Relaxed point defects in Nb2Hf4SbSnPt6In4 (C2)

Each is one defect in a periodic cell, named by the atoms that it adds and removes. Nearby atoms may have rearranged, and its site needn't be the most stable one. Unless it was free, the lattice is the bulk crystal's, which may come from another functional.

One In vacancy (Hf12In11Nb6Pt18Sb3Sn3), relaxed in r2SCAN:
53
Lattice="6.3731 -3.6961 7.2023 -0.021 7.3923 7.2097 -6.415 -3.6961 7.2172" pbc="T T T"
Nb 0.076 -0.191 1.837
Sn -0.081 2.273 3.774
Nb -0.152 -0.111 5.43
Pt -4.228 -3.003 6.914
Pt 2.269 0.724 6.872
In -1.729 -1.946 7.244
In 1.661 -1.916 7.215
Sb -0.055 2.157 7.272
Pt 4.151 -3.007 7.55
Pt -2.332 0.677 7.613
Pt -0.034 -3.223 8.876
Pt -0.025 4.299 8.916
Hf -2.876 -4.364 8.969
Nb 0.117 -0.137 9.029
Hf 2.428 2.739 9.014
Hf 3.699 -0.589 9.07
Hf -4.063 -0.813 9.182
Hf -2.898 3 9.173
Pt 4.119 -3.054 10.452
Pt -2.111 0.653 10.482
In -1.673 -2.084 10.69
In 1.599 -2.033 10.725
Sn -0.063 -5.053 10.796
Sn -0.005 2.333 10.798
In -1.646 5.377 10.849
In 1.56 5.431 10.868
Pt 2.183 0.675 11.138
Pt -4.239 -2.961 11.155
In 4.799 1.494 11.177
Pt -4.633 1.606 11.277
Nb -0.164 -0.249 12.435
Hf -2.453 -4.665 12.637
Hf 2.647 -4.299 12.633
Pt -0.024 -3.088 12.639
Hf -3.523 -0.587 12.558
Hf -2.562 2.705 12.618
Hf 2.68 3.077 12.605
Hf 3.838 -1.163 12.672
Pt -0.012 4.212 12.72
Pt 2.215 0.662 14.102
In -4.926 1.68 14.134
In 4.751 1.703 14.272
Sb -0.052 2.035 14.388
Sb -0.042 -5.139 14.475
In -1.633 -1.922 14.514
In 1.503 -1.924 14.527
Pt -2.315 0.701 14.783
Hf 2.416 2.66 16.195
Pt -0.086 -3.117 16.407
Nb 0.029 -0.37 16.767
Pt -2.323 0.679 17.732
Pt 2.151 0.735 18.352
Nb -0.16 -0.1 19.627
